Relaxed structures: I4/mmm K2HgO2(001) on I41/a SrMoO4(001)

2 cells of K2HgO2(001) on 1 of SrMoO4(001), with [110] along [100]; the film is strained by −1.1% and −1.1% in the plane and +0.6% along its normal. The learned potential PET-MAD placed the film on the substrate, for up to three pairs of terminations. DFT then relaxed up to 6 Å on each side of the interface, with the rest of the substrate held and the rest of the film rigid, and the same atoms of each slab alone.

The interface (6 Hg, 12 K, 7 Mo, 40 O and 7 Sr atoms), relaxed in r2SCAN+rVV10:
72
Lattice="5.3917 0 0 0 5.3917 0 0 0 53.76" pbc="T T F"
O 4.553 1.185 6.638
O 0.833 4.214 6.635
Mo 5.388 0.002 7.624
Sr 2.691 2.696 7.605
O 1.288 0.849 8.546
O 4.1 4.542 8.544
O 4.12 1.903 9.563
O 1.27 3.488 9.564
Sr 2.694 0 10.531
Mo 5.391 2.695 10.522
O 0.76 1.437 11.51
O 4.63 3.954 11.51
O 3.457 1.424 12.532
O 1.934 3.968 12.532
Sr 0 0 13.512
Mo 2.696 2.696 13.512
O 1.424 1.934 14.492
O 3.968 3.457 14.492
O 3.968 0.761 15.505
O 1.424 4.63 15.505
Mo 2.696 0 16.485
Sr 0 2.696 16.485
O 1.934 1.272 17.465
O 3.457 4.12 17.465
O 4.63 1.272 18.478
O 0.761 4.12 18.478
Mo 0 0 19.458
Sr 2.696 2.696 19.458
O 1.272 0.761 20.438
O 4.12 4.63 20.438
O 4.153 1.924 21.464
O 1.24 3.467 21.464
Sr 2.697 0 22.417
Mo 0.001 2.695 22.47
O 0.833 1.454 23.439
O 4.562 3.937 23.439
O 3.582 1.379 24.357
O 1.815 4.013 24.358
Mo 2.699 2.695 25.197
Sr 0.002 0 25.506
O 1.546 1.874 26.228
O 3.853 3.515 26.228
K 2.699 5.391 28.144
O 0.003 5.391 28.179
K 0.004 2.695 28.263
O 2.699 2.695 28.853
Hg 0.004 5.39 30.197
Hg 2.7 2.693 30.788
O 0.005 5.388 32.169
O 2.701 2.692 32.754
K 0.005 2.692 32.946
K 2.701 5.388 32.946
K 2.7 2.692 35.194
K 0.004 5.388 35.194
O 0.005 2.692 35.601
O 2.701 5.388 35.601
Hg 0.004 2.691 37.589
Hg 2.699 5.387 37.589
O 0.005 2.692 39.576
O 2.7 5.388 39.576
K 2.701 2.692 39.982
K 0.005 5.388 39.982
K 0.004 2.692 42.23
K 2.7 5.388 42.23
O 2.696 2.69 42.629
O 0 5.386 42.629
Hg 2.703 2.693 44.6
Hg 0.008 5.389 44.6
O 2.709 2.695 46.574
O 0.013 5.391 46.574
K 2.708 0 47.017
K 0.012 2.696 47.017

The strained slab of I4/mmm K2HgO2(001) alone (6 Hg, 12 K and 12 O atoms), relaxed in r2SCAN+rVV10:
30
Lattice="5.3917 0 0 0 5.3917 0 0 0 32" pbc="T T F"
K 0.013 2.693 6.594
K 2.709 5.389 6.594
O 2.71 2.693 7.008
O 0.014 5.389 7.008
Hg 2.707 2.691 8.979
Hg 0.011 5.387 8.979
O 2.704 2.689 10.947
O 0.009 5.385 10.947
K 0.009 2.689 11.358
K 2.705 5.385 11.358
K 2.704 2.689 13.606
K 0.009 5.385 13.606
O 0.009 2.689 14.013
O 2.705 5.385 14.013
Hg 0.008 2.688 16.001
Hg 2.704 5.384 16.001
O 0.009 2.689 17.988
O 2.705 5.385 17.988
K 2.705 2.689 18.395
K 0.009 5.385 18.395
K 0.009 2.689 20.642
K 2.704 5.385 20.642
O 2.7 2.687 21.041
O 0.004 5.383 21.041
Hg 2.708 2.69 23.012
Hg 0.012 5.386 23.012
O 2.713 2.692 24.987
O 0.017 5.388 24.987
K 0.016 2.693 25.429
K 2.712 5.389 25.429
